Relaxed structures from a DFT study of these cases:
- a single Al adatom on bare TiN(100)
- a 2-atom Al cluster on bare TiN(100)
- a 3-atom Al cluster on bare TiN(100)
- a 4-atom Al cluster on bare TiN(100)
- a 5-atom Al cluster on bare TiN(100)
- a 6-atom Al cluster on bare TiN(100)

They can include metastable forms and reference structures, such as a clean host or a free molecule. Learned potentials proposed many of the starting structures, and made any amorphous part.

A slab (Al6N52Ti52), relaxed in r2SCAN+rVV10 with the first 52 atoms held:
110
Lattice="10.77 0 0 0 10.77 0 0 0 24.9" pbc="T T F"
N 0 0 2
Ti 2.071 0.414 2
N 4.142 0.828 2
Ti 6.214 1.243 2
N 8.285 1.657 2
Ti 10.356 2.071 2
N 1.657 2.485 2
Ti 3.728 2.9 2
N 5.799 3.314 2
Ti 7.87 3.728 2
N 9.942 4.142 2
Ti 1.243 4.556 2
N 3.314 4.971 2
Ti 5.385 5.385 2
N 7.456 5.799 2
Ti 9.527 6.214 2
N 0.828 6.628 2
Ti 2.9 7.042 2
N 4.971 7.456 2
Ti 7.042 7.87 2
N 9.113 8.285 2
Ti 0.414 8.699 2
N 2.485 9.113 2
Ti 4.556 9.527 2
N 6.628 9.942 2
Ti 8.699 10.356 2
Ti 0 0 4.112
N 2.071 0.414 4.112
Ti 4.142 0.828 4.112
N 6.214 1.243 4.112
Ti 8.285 1.657 4.112
N 10.356 2.071 4.112
Ti 1.657 2.485 4.112
N 3.728 2.9 4.112
Ti 5.799 3.314 4.112
N 7.87 3.728 4.112
Ti 9.942 4.142 4.112
N 1.243 4.556 4.112
Ti 3.314 4.971 4.112
N 5.385 5.385 4.112
Ti 7.456 5.799 4.112
N 9.527 6.214 4.112
Ti 0.828 6.628 4.112
N 2.9 7.042 4.112
Ti 4.971 7.456 4.112
N 7.042 7.87 4.112
Ti 9.113 8.285 4.112
N 0.414 8.699 4.112
Ti 2.485 9.113 4.112
N 4.556 9.527 4.112
Ti 6.628 9.942 4.112
N 8.699 10.356 4.112
Ti 2.058 0.424 6.241
N 4.142 0.833 6.221
Ti 10.348 2.065 6.223
Ti 7.86 3.72 6.209
N 9.937 4.142 6.235
Ti 1.255 4.561 6.224
Ti 5.372 5.381 6.224
N 7.461 5.8 6.235
Ti 9.538 6.222 6.209
Ti 7.049 7.877 6.223
N 2.486 9.108 6.221
Ti 4.57 9.518 6.24
Ti 8.699 10.356 6.226
N 10.766 0.002 6.251
Ti 6.211 1.239 6.265
N 8.276 1.656 6.261
N 1.653 2.49 6.252
Ti 3.725 2.912 6.282
N 5.796 3.314 6.255
N 3.314 4.971 6.273
N 0.832 6.627 6.254
Ti 2.903 7.029 6.282
N 4.975 7.452 6.252
N 9.121 8.286 6.261
Ti 0.416 8.703 6.265
N 6.631 9.939 6.251
Ti 9.912 4.131 8.231
Ti 7.485 5.81 8.231
Ti 10.702 0.047 8.298
N 2.058 0.419 8.313
Ti 4.135 0.826 8.254
N 6.197 1.238 8.335
Ti 8.303 1.665 8.308
Ti 1.57 2.532 8.299
N 3.722 2.885 8.349
Ti 5.854 3.394 8.293
Ti 0.773 6.548 8.293
N 2.905 7.056 8.349
Ti 5.058 7.41 8.299
Ti 9.095 8.277 8.308
N 0.431 8.704 8.335
Ti 2.493 9.116 8.254
N 4.57 9.522 8.313
Ti 6.696 9.894 8.298
N 10.316 2.09 8.403
N 7.871 3.748 8.364
N 1.21 4.553 8.366
Ti 3.314 4.971 8.387
N 5.417 5.388 8.366
N 9.526 6.194 8.364
N 7.082 7.852 8.403
N 8.699 10.356 8.357
Al 2.125 0.383 10.269
Al 6.099 1.207 10.295
Al 3.728 2.788 10.301
Al 2.9 7.153 10.301
Al 0.528 8.734 10.295
Al 4.503 9.558 10.269

A slab (Al6N52Ti52), relaxed in r2SCAN+rVV10 with the first 52 atoms held:
110
Lattice="10.77 0 0 0 10.77 0 0 0 24.9" pbc="T T F"
N 0 0 2
Ti 2.071 0.414 2
N 4.142 0.828 2
Ti 6.214 1.243 2
N 8.285 1.657 2
Ti 10.356 2.071 2
N 1.657 2.485 2
Ti 3.728 2.9 2
N 5.799 3.314 2
Ti 7.87 3.728 2
N 9.942 4.142 2
Ti 1.243 4.556 2
N 3.314 4.971 2
Ti 5.385 5.385 2
N 7.456 5.799 2
Ti 9.527 6.214 2
N 0.828 6.628 2
Ti 2.9 7.042 2
N 4.971 7.456 2
Ti 7.042 7.87 2
N 9.113 8.285 2
Ti 0.414 8.699 2
N 2.485 9.113 2
Ti 4.556 9.527 2
N 6.628 9.942 2
Ti 8.699 10.356 2
Ti 0 0 4.112
N 2.071 0.414 4.112
Ti 4.142 0.828 4.112
N 6.214 1.243 4.112
Ti 8.285 1.657 4.112
N 10.356 2.071 4.112
Ti 1.657 2.485 4.112
N 3.728 2.9 4.112
Ti 5.799 3.314 4.112
N 7.87 3.728 4.112
Ti 9.942 4.142 4.112
N 1.243 4.556 4.112
Ti 3.314 4.971 4.112
N 5.385 5.385 4.112
Ti 7.456 5.799 4.112
N 9.527 6.214 4.112
Ti 0.828 6.628 4.112
N 2.9 7.042 4.112
Ti 4.971 7.456 4.112
N 7.042 7.87 4.112
Ti 9.113 8.285 4.112
N 0.414 8.699 4.112
Ti 2.485 9.113 4.112
N 4.556 9.527 4.112
Ti 6.628 9.942 4.112
N 8.699 10.356 4.112
Ti 2.067 0.413 6.222
Ti 6.213 1.252 6.211
N 8.29 1.654 6.235
Ti 10.365 2.062 6.22
N 1.657 2.486 6.249
Ti 7.867 3.729 6.22
N 3.312 4.973 6.216
Ti 9.529 6.215 6.212
Ti 7.04 7.867 6.219
N 9.11 8.283 6.25
Ti 4.553 9.53 6.223
N 6.633 9.947 6.232
Ti 8.717 10.351 6.213
N 4.144 0.836 6.26
Ti 3.729 2.903 6.26
N 5.799 3.315 6.253
N 9.94 4.138 6.253
Ti 1.241 4.561 6.255
Ti 5.378 5.388 6.272
N 7.452 5.798 6.26
N 0.825 6.629 6.254
Ti 2.893 7.053 6.261
N 4.97 7.46 6.251
Ti 0.422 8.687 6.273
N 2.486 9.115 6.25
N 0.005 10.76 6.263
Ti 8.309 1.641 8.233
Ti 6.633 9.969 8.23
Ti 10.763 0.011 8.322
N 2.08 0.419 8.346
Ti 4.16 0.807 8.297
Ti 1.611 2.408 8.291
N 3.726 2.921 8.32
Ti 5.888 3.264 8.297
Ti 9.891 4.12 8.273
N 1.23 4.546 8.341
Ti 3.308 4.982 8.254
N 5.372 5.39 8.33
Ti 7.489 5.802 8.291
N 2.894 7.055 8.328
Ti 5.036 7.543 8.3
Ti 9.048 8.286 8.265
N 0.408 8.671 8.342
Ti 2.539 9.185 8.299
N 6.244 1.241 8.359
N 10.346 2.042 8.39
N 7.884 3.71 8.385
N 9.492 6.204 8.356
Ti 0.735 6.61 8.354
N 7.051 7.894 8.377
N 4.582 9.56 8.404
N 8.689 10.356 8.358
Al 3.728 3.001 10.274
Al 1.424 4.516 10.303
Al 5.243 5.389 10.278
Al 2.888 6.99 10.291
Al 0.575 8.764 10.306
Al 0.623 6.567 11.638

A slab (Al6N52Ti52), relaxed in r2SCAN+rVV10 with the first 52 atoms held:
110
Lattice="10.77 0 0 0 10.77 0 0 0 24.9" pbc="T T F"
N 0 0 2
Ti 2.071 0.414 2
N 4.142 0.828 2
Ti 6.214 1.243 2
N 8.285 1.657 2
Ti 10.356 2.071 2
N 1.657 2.485 2
Ti 3.728 2.9 2
N 5.799 3.314 2
Ti 7.87 3.728 2
N 9.942 4.142 2
Ti 1.243 4.556 2
N 3.314 4.971 2
Ti 5.385 5.385 2
N 7.456 5.799 2
Ti 9.527 6.214 2
N 0.828 6.628 2
Ti 2.9 7.042 2
N 4.971 7.456 2
Ti 7.042 7.87 2
N 9.113 8.285 2
Ti 0.414 8.699 2
N 2.485 9.113 2
Ti 4.556 9.527 2
N 6.628 9.942 2
Ti 8.699 10.356 2
Ti 0 0 4.112
N 2.071 0.414 4.112
Ti 4.142 0.828 4.112
N 6.214 1.243 4.112
Ti 8.285 1.657 4.112
N 10.356 2.071 4.112
Ti 1.657 2.485 4.112
N 3.728 2.9 4.112
Ti 5.799 3.314 4.112
N 7.87 3.728 4.112
Ti 9.942 4.142 4.112
N 1.243 4.556 4.112
Ti 3.314 4.971 4.112
N 5.385 5.385 4.112
Ti 7.456 5.799 4.112
N 9.527 6.214 4.112
Ti 0.828 6.628 4.112
N 2.9 7.042 4.112
Ti 4.971 7.456 4.112
N 7.042 7.87 4.112
Ti 9.113 8.285 4.112
N 0.414 8.699 4.112
Ti 2.485 9.113 4.112
N 4.556 9.527 4.112
Ti 6.628 9.942 4.112
N 8.699 10.356 4.112
N 0.001 0.004 6.237
Ti 6.211 1.235 6.206
Ti 10.352 2.078 6.218
Ti 3.716 2.889 6.206
N 5.796 3.31 6.231
Ti 7.878 3.73 6.212
Ti 1.232 4.56 6.219
N 3.314 4.968 6.233
Ti 5.393 5.394 6.21
Ti 2.905 7.047 6.224
N 9.115 8.287 6.24
Ti 4.558 9.521 6.228
Ti 2.062 0.407 6.282
N 4.136 0.824 6.258
N 8.281 1.655 6.262
N 1.653 2.487 6.259
N 9.938 4.151 6.268
N 7.457 5.798 6.251
Ti 9.525 6.223 6.291
N 0.832 6.63 6.26
N 4.981 7.455 6.266
Ti 7.051 7.868 6.269
Ti 0.417 8.701 6.273
N 2.486 9.113 6.253
N 6.628 9.939 6.254
Ti 8.699 10.35 6.27
Ti 5.779 3.289 8.224
Ti 3.339 4.967 8.23
Ti 10.742 0.126 8.283
N 2.059 0.402 8.318
Ti 4.155 0.844 8.297
Ti 8.249 1.7 8.306
Ti 1.664 2.55 8.301
N 3.731 2.912 8.343
Ti 9.936 4.104 8.319
Ti 7.386 5.704 8.299
N 9.538 6.234 8.342
Ti 0.914 6.57 8.294
Ti 4.951 7.44 8.324
N 7.072 7.872 8.321
Ti 9.13 8.284 8.336
Ti 2.561 9.064 8.304
Ti 6.553 9.988 8.3
N 8.694 10.348 8.337
N 6.178 1.254 8.369
N 10.339 2.11 8.362
N 7.84 3.708 8.37
N 1.263 4.552 8.383
N 5.376 5.352 8.358
N 2.929 7.022 8.404
N 0.427 8.707 8.352
N 4.56 9.524 8.362
Al 2.043 0.411 10.268
Al 9.409 6.14 10.294
Al 7.074 7.834 10.294
Al 0.443 8.954 10.296
Al 8.669 10.351 10.313
Al 9.246 8.236 11.848

A slab (Al6N52Ti52), relaxed in RPBE with the first 52 atoms held:
110
Lattice="10.77 0 0 0 10.77 0 0 0 24.9" pbc="T T F"
N 0 0 2
Ti 2.071 0.414 2
N 4.142 0.828 2
Ti 6.214 1.243 2
N 8.285 1.657 2
Ti 10.356 2.071 2
N 1.657 2.485 2
Ti 3.728 2.9 2
N 5.799 3.314 2
Ti 7.87 3.728 2
N 9.942 4.142 2
Ti 1.243 4.556 2
N 3.314 4.971 2
Ti 5.385 5.385 2
N 7.456 5.799 2
Ti 9.527 6.214 2
N 0.828 6.628 2
Ti 2.9 7.042 2
N 4.971 7.456 2
Ti 7.042 7.87 2
N 9.113 8.285 2
Ti 0.414 8.699 2
N 2.485 9.113 2
Ti 4.556 9.527 2
N 6.628 9.942 2
Ti 8.699 10.356 2
Ti 0 0 4.112
N 2.071 0.414 4.112
Ti 4.142 0.828 4.112
N 6.214 1.243 4.112
Ti 8.285 1.657 4.112
N 10.356 2.071 4.112
Ti 1.657 2.485 4.112
N 3.728 2.9 4.112
Ti 5.799 3.314 4.112
N 7.87 3.728 4.112
Ti 9.942 4.142 4.112
N 1.243 4.556 4.112
Ti 3.314 4.971 4.112
N 5.385 5.385 4.112
Ti 7.456 5.799 4.112
N 9.527 6.214 4.112
Ti 0.828 6.628 4.112
N 2.9 7.042 4.112
Ti 4.971 7.456 4.112
N 7.042 7.87 4.112
Ti 9.113 8.285 4.112
N 0.414 8.699 4.112
Ti 2.485 9.113 4.112
N 4.556 9.527 4.112
Ti 6.628 9.942 4.112
N 8.699 10.356 4.112
N 10.768 0.002 6.291
Ti 2.06 0.423 6.291
N 4.143 0.834 6.264
Ti 6.213 1.24 6.314
N 8.277 1.655 6.299
Ti 10.348 2.067 6.269
N 1.654 2.489 6.292
Ti 3.725 2.913 6.333
N 5.796 3.314 6.295
Ti 7.861 3.721 6.253
N 9.937 4.142 6.271
Ti 1.252 4.56 6.269
N 3.314 4.971 6.311
Ti 5.375 5.382 6.269
N 7.461 5.799 6.271
Ti 9.537 6.221 6.253
N 0.831 6.627 6.295
Ti 2.903 7.029 6.333
N 4.974 7.452 6.292
Ti 7.05 7.875 6.268
N 9.121 8.286 6.299
Ti 0.415 8.702 6.314
N 2.485 9.107 6.264
Ti 4.568 9.518 6.291
N 6.63 9.94 6.291
Ti 8.699 10.356 6.273
Ti 4.137 0.827 8.32
Ti 9.914 4.132 8.295
Ti 7.484 5.809 8.295
Ti 2.49 9.115 8.32
Ti 10.704 0.046 8.363
N 2.059 0.419 8.404
N 6.199 1.239 8.429
Ti 8.303 1.665 8.371
Ti 1.574 2.53 8.365
N 3.723 2.887 8.441
Ti 5.853 3.39 8.358
Ti 3.314 4.971 8.448
Ti 0.774 6.551 8.358
N 2.905 7.055 8.441
Ti 5.054 7.411 8.365
Ti 9.095 8.277 8.371
N 0.428 8.703 8.429
N 4.569 9.522 8.404
Ti 6.694 9.896 8.363
N 10.32 2.089 8.492
N 7.872 3.747 8.452
N 1.212 4.554 8.454
N 5.416 5.388 8.454
N 9.525 6.195 8.452
N 7.078 7.853 8.492
N 8.699 10.356 8.45
Al 2.12 0.39 10.409
Al 6.111 1.21 10.441
Al 3.727 2.804 10.442
Al 2.9 7.138 10.442
Al 0.516 8.732 10.441
Al 4.508 9.551 10.409

A slab (Al6N52Ti52), relaxed in PBEsol with the first 52 atoms held:
110
Lattice="10.77 0 0 0 10.77 0 0 0 24.9" pbc="T T F"
N 0 0 2
Ti 2.071 0.414 2
N 4.142 0.828 2
Ti 6.214 1.243 2
N 8.285 1.657 2
Ti 10.356 2.071 2
N 1.657 2.485 2
Ti 3.728 2.9 2
N 5.799 3.314 2
Ti 7.87 3.728 2
N 9.942 4.142 2
Ti 1.243 4.556 2
N 3.314 4.971 2
Ti 5.385 5.385 2
N 7.456 5.799 2
Ti 9.527 6.214 2
N 0.828 6.628 2
Ti 2.9 7.042 2
N 4.971 7.456 2
Ti 7.042 7.87 2
N 9.113 8.285 2
Ti 0.414 8.699 2
N 2.485 9.113 2
Ti 4.556 9.527 2
N 6.628 9.942 2
Ti 8.699 10.356 2
Ti 0 0 4.112
N 2.071 0.414 4.112
Ti 4.142 0.828 4.112
N 6.214 1.243 4.112
Ti 8.285 1.657 4.112
N 10.356 2.071 4.112
Ti 1.657 2.485 4.112
N 3.728 2.9 4.112
Ti 5.799 3.314 4.112
N 7.87 3.728 4.112
Ti 9.942 4.142 4.112
N 1.243 4.556 4.112
Ti 3.314 4.971 4.112
N 5.385 5.385 4.112
Ti 7.456 5.799 4.112
N 9.527 6.214 4.112
Ti 0.828 6.628 4.112
N 2.9 7.042 4.112
Ti 4.971 7.456 4.112
N 7.042 7.87 4.112
Ti 9.113 8.285 4.112
N 0.414 8.699 4.112
Ti 2.485 9.113 4.112
N 4.556 9.527 4.112
Ti 6.628 9.942 4.112
N 8.699 10.356 4.112
N 10.766 0.003 6.231
Ti 2.06 0.423 6.224
N 4.143 0.834 6.198
Ti 6.212 1.238 6.245
N 8.278 1.655 6.238
Ti 10.348 2.066 6.203
N 1.652 2.49 6.23
N 5.797 3.315 6.235
Ti 7.861 3.719 6.191
N 9.937 4.143 6.215
Ti 1.255 4.561 6.205
N 3.314 4.971 6.248
Ti 5.373 5.381 6.205
N 7.461 5.799 6.215
Ti 9.537 6.223 6.191
N 0.831 6.626 6.235
N 4.976 7.452 6.23
Ti 7.049 7.876 6.202
N 9.12 8.286 6.238
Ti 0.416 8.703 6.245
N 2.484 9.107 6.198
Ti 4.568 9.518 6.224
N 6.631 9.939 6.231
Ti 8.699 10.356 6.208
Ti 3.725 2.913 6.26
Ti 2.903 7.029 6.26
Ti 4.134 0.826 8.207
Ti 9.914 4.132 8.195
Ti 7.484 5.809 8.195
Ti 2.494 9.116 8.207
Ti 10.701 0.048 8.254
N 2.057 0.42 8.288
N 6.195 1.237 8.309
Ti 8.304 1.664 8.258
Ti 1.57 2.532 8.254
N 3.721 2.885 8.319
Ti 5.854 3.394 8.251
N 7.872 3.747 8.339
N 1.21 4.553 8.343
Ti 3.314 4.971 8.323
N 5.417 5.388 8.343
N 9.526 6.195 8.339
Ti 0.774 6.548 8.251
N 2.906 7.056 8.319
Ti 5.057 7.41 8.254
Ti 9.094 8.278 8.258
N 0.432 8.704 8.309
N 4.571 9.522 8.288
Ti 6.696 9.894 8.254
N 8.699 10.356 8.341
N 10.318 2.09 8.373
N 7.08 7.852 8.372
Al 2.126 0.385 10.241
Al 4.502 9.556 10.241
Al 6.09 1.207 10.265
Al 3.726 2.794 10.27
Al 2.902 7.149 10.27
Al 0.537 8.735 10.266

A slab (Al6N52Ti52), relaxed in RPBE with the first 52 atoms held:
110
Lattice="10.77 0 0 0 10.77 0 0 0 24.9" pbc="T T F"
N 0 0 2
Ti 2.071 0.414 2
N 4.142 0.828 2
Ti 6.214 1.243 2
N 8.285 1.657 2
Ti 10.356 2.071 2
N 1.657 2.485 2
Ti 3.728 2.9 2
N 5.799 3.314 2
Ti 7.87 3.728 2
N 9.942 4.142 2
Ti 1.243 4.556 2
N 3.314 4.971 2
Ti 5.385 5.385 2
N 7.456 5.799 2
Ti 9.527 6.214 2
N 0.828 6.628 2
Ti 2.9 7.042 2
N 4.971 7.456 2
Ti 7.042 7.87 2
N 9.113 8.285 2
Ti 0.414 8.699 2
N 2.485 9.113 2
Ti 4.556 9.527 2
N 6.628 9.942 2
Ti 8.699 10.356 2
Ti 0 0 4.112
N 2.071 0.414 4.112
Ti 4.142 0.828 4.112
N 6.214 1.243 4.112
Ti 8.285 1.657 4.112
N 10.356 2.071 4.112
Ti 1.657 2.485 4.112
N 3.728 2.9 4.112
Ti 5.799 3.314 4.112
N 7.87 3.728 4.112
Ti 9.942 4.142 4.112
N 1.243 4.556 4.112
Ti 3.314 4.971 4.112
N 5.385 5.385 4.112
Ti 7.456 5.799 4.112
N 9.527 6.214 4.112
Ti 0.828 6.628 4.112
N 2.9 7.042 4.112
Ti 4.971 7.456 4.112
N 7.042 7.87 4.112
Ti 9.113 8.285 4.112
N 0.414 8.699 4.112
Ti 2.485 9.113 4.112
N 4.556 9.527 4.112
Ti 6.628 9.942 4.112
N 8.699 10.356 4.112
Ti 2.067 0.413 6.272
N 4.144 0.836 6.299
Ti 6.214 1.251 6.256
N 8.29 1.654 6.271
Ti 10.364 2.063 6.266
N 1.657 2.487 6.291
Ti 3.728 2.902 6.311
N 5.798 3.316 6.292
Ti 7.869 3.728 6.266
N 9.941 4.139 6.293
Ti 1.24 4.563 6.309
N 3.312 4.972 6.26
Ti 5.378 5.388 6.325
N 7.452 5.798 6.299
Ti 9.528 6.215 6.259
N 0.825 6.63 6.294
Ti 2.894 7.053 6.314
N 4.97 7.459 6.291
Ti 7.039 7.868 6.264
N 9.111 8.283 6.29
Ti 0.422 8.687 6.326
N 2.486 9.114 6.293
Ti 4.553 9.53 6.269
N 6.633 9.947 6.268
Ti 8.716 10.351 6.257
N 0.005 10.76 6.303
Ti 8.307 1.641 8.298
Ti 9.892 4.119 8.341
Ti 3.307 4.981 8.324
Ti 9.05 8.288 8.333
Ti 6.634 9.967 8.294
Ti 10.763 0.012 8.387
N 2.079 0.42 8.443
Ti 4.161 0.806 8.362
N 6.242 1.24 8.449
Ti 1.61 2.413 8.361
N 3.727 2.919 8.412
Ti 5.885 3.264 8.363
N 1.229 4.548 8.439
N 5.373 5.39 8.42
Ti 7.489 5.801 8.355
N 9.493 6.204 8.449
Ti 0.739 6.609 8.423
N 2.893 7.055 8.419
Ti 5.034 7.541 8.367
N 0.41 8.674 8.434
Ti 2.535 9.183 8.37
N 8.689 10.355 8.447
N 10.345 2.045 8.482
N 7.883 3.711 8.475
N 7.051 7.892 8.466
N 4.582 9.56 8.494
Al 3.732 2.992 10.412
Al 1.414 4.523 10.449
Al 5.252 5.39 10.414
Al 2.902 7.002 10.423
Al 0.558 8.757 10.441
Al 0.682 6.587 11.92

A slab (Al6N52Ti52), relaxed in PBEsol with the first 52 atoms held:
110
Lattice="10.77 0 0 0 10.77 0 0 0 24.9" pbc="T T F"
N 0 0 2
Ti 2.071 0.414 2
N 4.142 0.828 2
Ti 6.214 1.243 2
N 8.285 1.657 2
Ti 10.356 2.071 2
N 1.657 2.485 2
Ti 3.728 2.9 2
N 5.799 3.314 2
Ti 7.87 3.728 2
N 9.942 4.142 2
Ti 1.243 4.556 2
N 3.314 4.971 2
Ti 5.385 5.385 2
N 7.456 5.799 2
Ti 9.527 6.214 2
N 0.828 6.628 2
Ti 2.9 7.042 2
N 4.971 7.456 2
Ti 7.042 7.87 2
N 9.113 8.285 2
Ti 0.414 8.699 2
N 2.485 9.113 2
Ti 4.556 9.527 2
N 6.628 9.942 2
Ti 8.699 10.356 2
Ti 0 0 4.112
N 2.071 0.414 4.112
Ti 4.142 0.828 4.112
N 6.214 1.243 4.112
Ti 8.285 1.657 4.112
N 10.356 2.071 4.112
Ti 1.657 2.485 4.112
N 3.728 2.9 4.112
Ti 5.799 3.314 4.112
N 7.87 3.728 4.112
Ti 9.942 4.142 4.112
N 1.243 4.556 4.112
Ti 3.314 4.971 4.112
N 5.385 5.385 4.112
Ti 7.456 5.799 4.112
N 9.527 6.214 4.112
Ti 0.828 6.628 4.112
N 2.9 7.042 4.112
Ti 4.971 7.456 4.112
N 7.042 7.87 4.112
Ti 9.113 8.285 4.112
N 0.414 8.699 4.112
Ti 2.485 9.113 4.112
N 4.556 9.527 4.112
Ti 6.628 9.942 4.112
N 8.699 10.356 4.112
Ti 2.067 0.412 6.207
N 4.144 0.834 6.238
Ti 6.212 1.251 6.194
N 8.29 1.654 6.216
Ti 10.364 2.063 6.2
N 1.655 2.485 6.228
Ti 3.728 2.903 6.241
N 5.799 3.314 6.232
Ti 7.867 3.73 6.201
N 9.938 4.138 6.234
Ti 1.24 4.562 6.236
N 3.311 4.972 6.193
N 7.453 5.798 6.238
Ti 9.527 6.214 6.196
N 0.824 6.629 6.231
Ti 2.894 7.053 6.243
N 4.971 7.46 6.23
Ti 7.039 7.867 6.2
N 9.11 8.283 6.232
N 2.487 9.115 6.23
Ti 4.553 9.53 6.203
N 6.633 9.947 6.213
Ti 8.716 10.351 6.195
N 0.004 10.762 6.239
Ti 5.377 5.387 6.252
Ti 0.423 8.687 6.251
Ti 8.307 1.64 8.199
Ti 1.609 2.409 8.248
Ti 9.891 4.12 8.235
Ti 3.306 4.982 8.209
Ti 7.489 5.801 8.247
Ti 9.048 8.285 8.229
Ti 6.634 9.968 8.195
Ti 10.763 0.013 8.268
N 2.079 0.419 8.336
Ti 4.159 0.805 8.252
N 6.242 1.24 8.337
N 3.724 2.921 8.297
Ti 5.886 3.264 8.254
N 1.23 4.544 8.314
N 5.37 5.389 8.304
N 9.492 6.203 8.341
Ti 0.736 6.608 8.3
N 2.895 7.056 8.305
Ti 5.035 7.543 8.255
N 0.41 8.673 8.313
Ti 2.539 9.185 8.255
N 8.69 10.355 8.336
N 10.344 2.044 8.362
N 7.883 3.71 8.358
N 7.05 7.893 8.351
N 4.583 9.559 8.375
Al 3.728 3.007 10.247
Al 5.239 5.39 10.249
Al 1.418 4.518 10.272
Al 2.891 6.992 10.262
Al 0.571 8.755 10.269
Al 0.642 6.572 11.647
